Relaxed structures from a DFT study of CHNHC adsorbed on Ni(111)

They can include metastable forms and reference structures, such as a clean host or a free molecule. Learned potentials proposed many of the starting structures, and made any amorphous part.

A slab (C2H2NNi64, net moment 37.3 μB), relaxed in rev-vdW-DF2 with the first 32 atoms held:
69
Lattice="9.8909 0 0 -4.9455 8.5658 0 0 0 22.5" pbc="T T F"
Ni 0 0 6
Ni 2.473 0 6
Ni 4.946 0 6
Ni 7.418 0 6
Ni -1.236 2.141 6
Ni 1.236 2.141 6
Ni 3.709 2.141 6
Ni 6.182 2.141 6
Ni -2.473 4.283 6
Ni 0 4.283 6
Ni 2.473 4.283 6
Ni 4.946 4.283 6
Ni -3.709 6.424 6
Ni -1.236 6.424 6
Ni 1.236 6.424 6
Ni 3.709 6.424 6
Ni 0 1.428 8.019
Ni 2.473 1.428 8.019
Ni 4.946 1.428 8.019
Ni 7.418 1.428 8.019
Ni -1.236 3.569 8.019
Ni 1.236 3.569 8.019
Ni 3.709 3.569 8.019
Ni 6.182 3.569 8.019
Ni -2.473 5.71 8.019
Ni 0 5.71 8.019
Ni 2.473 5.71 8.019
Ni 4.946 5.71 8.019
Ni -3.709 7.852 8.019
Ni -1.236 7.852 8.019
Ni 1.236 7.852 8.019
Ni 3.709 7.852 8.019
Ni 3.704 0.71 10.027
Ni 6.188 0.704 10.024
Ni 8.665 0.712 10.03
Ni 4.949 2.847 10.033
Ni 7.425 2.843 10.021
Ni 0.011 2.86 10.049
Ni 2.473 2.852 10.032
Ni -1.228 4.981 10.015
Ni 1.232 4.993 10.042
Ni 3.71 4.998 10.029
Ni 6.188 4.997 10.027
Ni -2.473 7.141 10.029
Ni 0.008 7.136 10.023
Ni 4.939 7.143 10.027
Ni 1.258 0.703 10.07
Ni 2.461 7.13 10.051
Ni 0.004 0.005 12.038
Ni 4.974 0.044 12.05
Ni 7.434 0.006 12.023
Ni 6.194 2.137 12.024
Ni -1.225 2.152 12.032
Ni 1.235 2.153 12.038
Ni 3.709 2.172 12.03
Ni 7.385 4.238 12.01
Ni 2.5 4.269 12.022
Ni 4.946 4.279 12.031
Ni -1.314 6.345 12.001
Ni 3.71 6.427 12.035
Ni 6.126 6.41 12.016
Ni -0.002 4.316 12.143
Ni 1.276 6.405 12.129
Ni 2.47 0.006 12.212
C -1.127 7.819 13.209
C 0.193 5.853 13.57
N -0.729 6.808 14.075
H 0.457 5.131 14.362
H -1.266 6.612 14.93

A slab (C2H2NNi64, net moment 37.3 μB), relaxed in rev-vdW-DF2 with the first 32 atoms held:
69
Lattice="9.8909 0 0 -4.9455 8.5658 0 0 0 22.5" pbc="T T F"
Ni 0 0 6
Ni 2.473 0 6
Ni 4.946 0 6
Ni 7.418 0 6
Ni -1.236 2.141 6
Ni 1.236 2.141 6
Ni 3.709 2.141 6
Ni 6.182 2.141 6
Ni -2.473 4.283 6
Ni 0 4.283 6
Ni 2.473 4.283 6
Ni 4.946 4.283 6
Ni -3.709 6.424 6
Ni -1.236 6.424 6
Ni 1.236 6.424 6
Ni 3.709 6.424 6
Ni 0 1.428 8.019
Ni 2.473 1.428 8.019
Ni 4.946 1.428 8.019
Ni 7.418 1.428 8.019
Ni -1.236 3.569 8.019
Ni 1.236 3.569 8.019
Ni 3.709 3.569 8.019
Ni 6.182 3.569 8.019
Ni -2.473 5.71 8.019
Ni 0 5.71 8.019
Ni 2.473 5.71 8.019
Ni 4.946 5.71 8.019
Ni -3.709 7.852 8.019
Ni -1.236 7.852 8.019
Ni 1.236 7.852 8.019
Ni 3.709 7.852 8.019
Ni 1.248 0.705 10.033
Ni 3.718 0.709 10.035
Ni 8.661 0.717 10.037
Ni 7.425 2.837 10.017
Ni 2.479 2.851 10.034
Ni -1.232 4.993 10.004
Ni 1.239 4.997 10.019
Ni 3.706 4.997 10.02
Ni 6.169 5.008 9.996
Ni 2.468 7.141 10.026
Ni 4.947 7.144 10.022
Ni 6.184 0.719 10.055
Ni 0.001 2.845 10.054
Ni 4.965 2.849 10.051
Ni -2.451 7.123 10.062
Ni -0.006 7.127 10.06
Ni 0.015 0.001 12.03
Ni 4.958 0 12.044
Ni 1.272 2.118 12.031
Ni 3.74 2.13 12.04
Ni 2.486 4.271 12.024
Ni 4.902 4.291 12.015
Ni 7.327 4.299 11.956
Ni 1.273 6.43 12.027
Ni 3.714 6.422 12.023
Ni 6.149 6.454 12.015
Ni 2.487 8.54 12.023
Ni -2.45 8.556 12.042
Ni 8.664 2.099 12.14
Ni 0.057 4.259 12.053
Ni 6.23 2.164 12.173
Ni -1.228 6.407 12.22
C -1.241 4.845 13.195
C 7.631 2.724 13.602
N -1.869 3.994 14.097
H 7.194 2.122 14.417
H -2.232 4.346 14.992

A slab (C2H2NNi64, net moment 37.7 μB), relaxed in rev-vdW-DF2 with the first 32 atoms held:
69
Lattice="9.8909 0 0 -4.9455 8.5658 0 0 0 22.5" pbc="T T F"
Ni 0 0 6
Ni 2.473 0 6
Ni 4.946 0 6
Ni 7.418 0 6
Ni -1.236 2.141 6
Ni 1.236 2.141 6
Ni 3.709 2.141 6
Ni 6.182 2.141 6
Ni -2.473 4.283 6
Ni 0 4.283 6
Ni 2.473 4.283 6
Ni 4.946 4.283 6
Ni -3.709 6.424 6
Ni -1.236 6.424 6
Ni 1.236 6.424 6
Ni 3.709 6.424 6
Ni 0 1.428 8.019
Ni 2.473 1.428 8.019
Ni 4.946 1.428 8.019
Ni 7.418 1.428 8.019
Ni -1.236 3.569 8.019
Ni 1.236 3.569 8.019
Ni 3.709 3.569 8.019
Ni 6.182 3.569 8.019
Ni -2.473 5.71 8.019
Ni 0 5.71 8.019
Ni 2.473 5.71 8.019
Ni 4.946 5.71 8.019
Ni -3.709 7.852 8.019
Ni -1.236 7.852 8.019
Ni 1.236 7.852 8.019
Ni 3.709 7.852 8.019
Ni 3.698 0.706 10.042
Ni 6.198 0.713 10.007
Ni 8.667 0.706 10.03
Ni 0.013 2.849 10.03
Ni 4.946 2.845 10.034
Ni 7.427 2.85 10.025
Ni 2.474 2.857 10.034
Ni -1.228 4.983 10.007
Ni 3.712 4.995 10.034
Ni 6.191 5.001 10.034
Ni 0.006 7.135 9.996
Ni 4.945 7.136 10.034
Ni -2.472 7.151 10.041
Ni 1.259 0.701 10.069
Ni 1.239 5.012 10.061
Ni 2.461 7.128 10.061
Ni 4.982 0.039 11.998
Ni 7.45 0.017 12.027
Ni -1.23 2.138 12.028
Ni 1.238 2.147 12.035
Ni 3.709 2.16 12.034
Ni 6.195 2.152 12.02
Ni 0.001 4.247 12.027
Ni 2.479 4.289 12.04
Ni 4.948 4.281 12.033
Ni 7.415 4.266 12.02
Ni -1.251 6.372 11.997
Ni 3.707 6.416 12.04
Ni 6.166 6.414 12.034
Ni 4.941 8.561 12.035
Ni 1.24 6.422 12.238
Ni 2.467 0.003 12.259
C -0.115 7.204 13.198
C -2.014 8.289 14.005
N -0.875 7.635 14.309
H 2.36 0.042 14.889
H -0.571 7.452 15.272

A slab (C2H2NNi64, net moment 37.2 μB), relaxed in rev-vdW-DF2 with the first 32 atoms held:
69
Lattice="9.8909 0 0 -4.9455 8.5658 0 0 0 22.5" pbc="T T F"
Ni 0 0 6
Ni 2.473 0 6
Ni 4.946 0 6
Ni 7.418 0 6
Ni -1.236 2.141 6
Ni 1.236 2.141 6
Ni 3.709 2.141 6
Ni 6.182 2.141 6
Ni -2.473 4.283 6
Ni 0 4.283 6
Ni 2.473 4.283 6
Ni 4.946 4.283 6
Ni -3.709 6.424 6
Ni -1.236 6.424 6
Ni 1.236 6.424 6
Ni 3.709 6.424 6
Ni 0 1.428 8.019
Ni 2.473 1.428 8.019
Ni 4.946 1.428 8.019
Ni 7.418 1.428 8.019
Ni -1.236 3.569 8.019
Ni 1.236 3.569 8.019
Ni 3.709 3.569 8.019
Ni 6.182 3.569 8.019
Ni -2.473 5.71 8.019
Ni 0 5.71 8.019
Ni 2.473 5.71 8.019
Ni 4.946 5.71 8.019
Ni -3.709 7.852 8.019
Ni -1.236 7.852 8.019
Ni 1.236 7.852 8.019
Ni 3.709 7.852 8.019
Ni 8.66 0.723 10.039
Ni 2.478 2.843 10.037
Ni 4.952 2.843 10.038
Ni -1.231 4.972 9.984
Ni 3.715 4.987 10.038
Ni 2.487 7.139 10.023
Ni 4.94 7.141 10.022
Ni -2.513 7.155 9.968
Ni 0.05 7.155 9.969
Ni 1.252 0.713 10.069
Ni 3.715 0.688 10.075
Ni 6.177 0.711 10.068
Ni 0.007 2.858 10.061
Ni 7.423 2.858 10.062
Ni 1.225 4.98 10.058
Ni 6.205 4.983 10.06
Ni -1.229 6.471 11.786
Ni 3.716 2.147 12.037
Ni 8.661 2.121 12.044
Ni 2.479 4.268 12.04
Ni 4.954 4.269 12.04
Ni 1.299 6.426 12
Ni 3.716 6.418 12.031
Ni 6.132 6.431 11.999
Ni -4.938 8.564 12.04
Ni 2.476 8.563 12.04
Ni 1.25 2.134 12.052
Ni 6.183 2.134 12.054
Ni -2.455 4.317 12.203
Ni -0.004 4.314 12.202
Ni -2.451 8.508 12.205
Ni -0.006 8.508 12.207
C -1.226 5.318 13.228
C -1.231 7.666 13.587
N -1.228 6.361 14.144
H -1.235 8.412 14.4
H -1.221 6.209 15.159

A slab (C2H2NNi64, net moment 37.5 μB), relaxed in rev-vdW-DF2 with the first 32 atoms held:
69
Lattice="9.8909 0 0 -4.9455 8.5658 0 0 0 22.5" pbc="T T F"
Ni 0 0 6
Ni 2.473 0 6
Ni 4.946 0 6
Ni 7.418 0 6
Ni -1.236 2.141 6
Ni 1.236 2.141 6
Ni 3.709 2.141 6
Ni 6.182 2.141 6
Ni -2.473 4.283 6
Ni 0 4.283 6
Ni 2.473 4.283 6
Ni 4.946 4.283 6
Ni -3.709 6.424 6
Ni -1.236 6.424 6
Ni 1.236 6.424 6
Ni 3.709 6.424 6
Ni 0 1.428 8.019
Ni 2.473 1.428 8.019
Ni 4.946 1.428 8.019
Ni 7.418 1.428 8.019
Ni -1.236 3.569 8.019
Ni 1.236 3.569 8.019
Ni 3.709 3.569 8.019
Ni 6.182 3.569 8.019
Ni -2.473 5.71 8.019
Ni 0 5.71 8.019
Ni 2.473 5.71 8.019
Ni 4.946 5.71 8.019
Ni -3.709 7.852 8.019
Ni -1.236 7.852 8.019
Ni 1.236 7.852 8.019
Ni 3.709 7.852 8.019
Ni 1.241 0.714 10.029
Ni 3.721 0.714 10.033
Ni 8.656 0.703 10.013
Ni 0.016 2.862 10.023
Ni 2.488 2.855 10.033
Ni 7.419 2.85 10.015
Ni -1.217 4.996 10.022
Ni 3.709 4.987 10.033
Ni 6.177 4.993 10.013
Ni -2.465 7.131 10.029
Ni 0.012 7.141 10.033
Ni 2.469 7.135 10.033
Ni 4.945 7.132 10.023
Ni 6.193 0.734 10.063
Ni 4.971 2.846 10.062
Ni 1.225 4.984 10.071
Ni -1.182 2.108 12
Ni 1.284 2.122 12.029
Ni 3.718 2.139 12.034
Ni -2.462 4.333 11.996
Ni 2.48 4.279 12.041
Ni 4.947 4.294 12.031
Ni -3.708 6.435 12.016
Ni 1.245 6.419 12.042
Ni 3.716 6.421 12.028
Ni -1.222 6.461 12.028
Ni 2.492 8.55 12.03
Ni -4.926 8.551 12.017
Ni -2.459 8.563 12.029
Ni 0.011 8.562 12.036
Ni 6.192 2.139 12.242
Ni 0.018 4.284 12.247
C -1.331 3.499 13.21
C 6.636 2.432 13.99
N 7.779 3.076 14.306
H 6.05 2.125 14.867
H -1.825 3.264 15.274
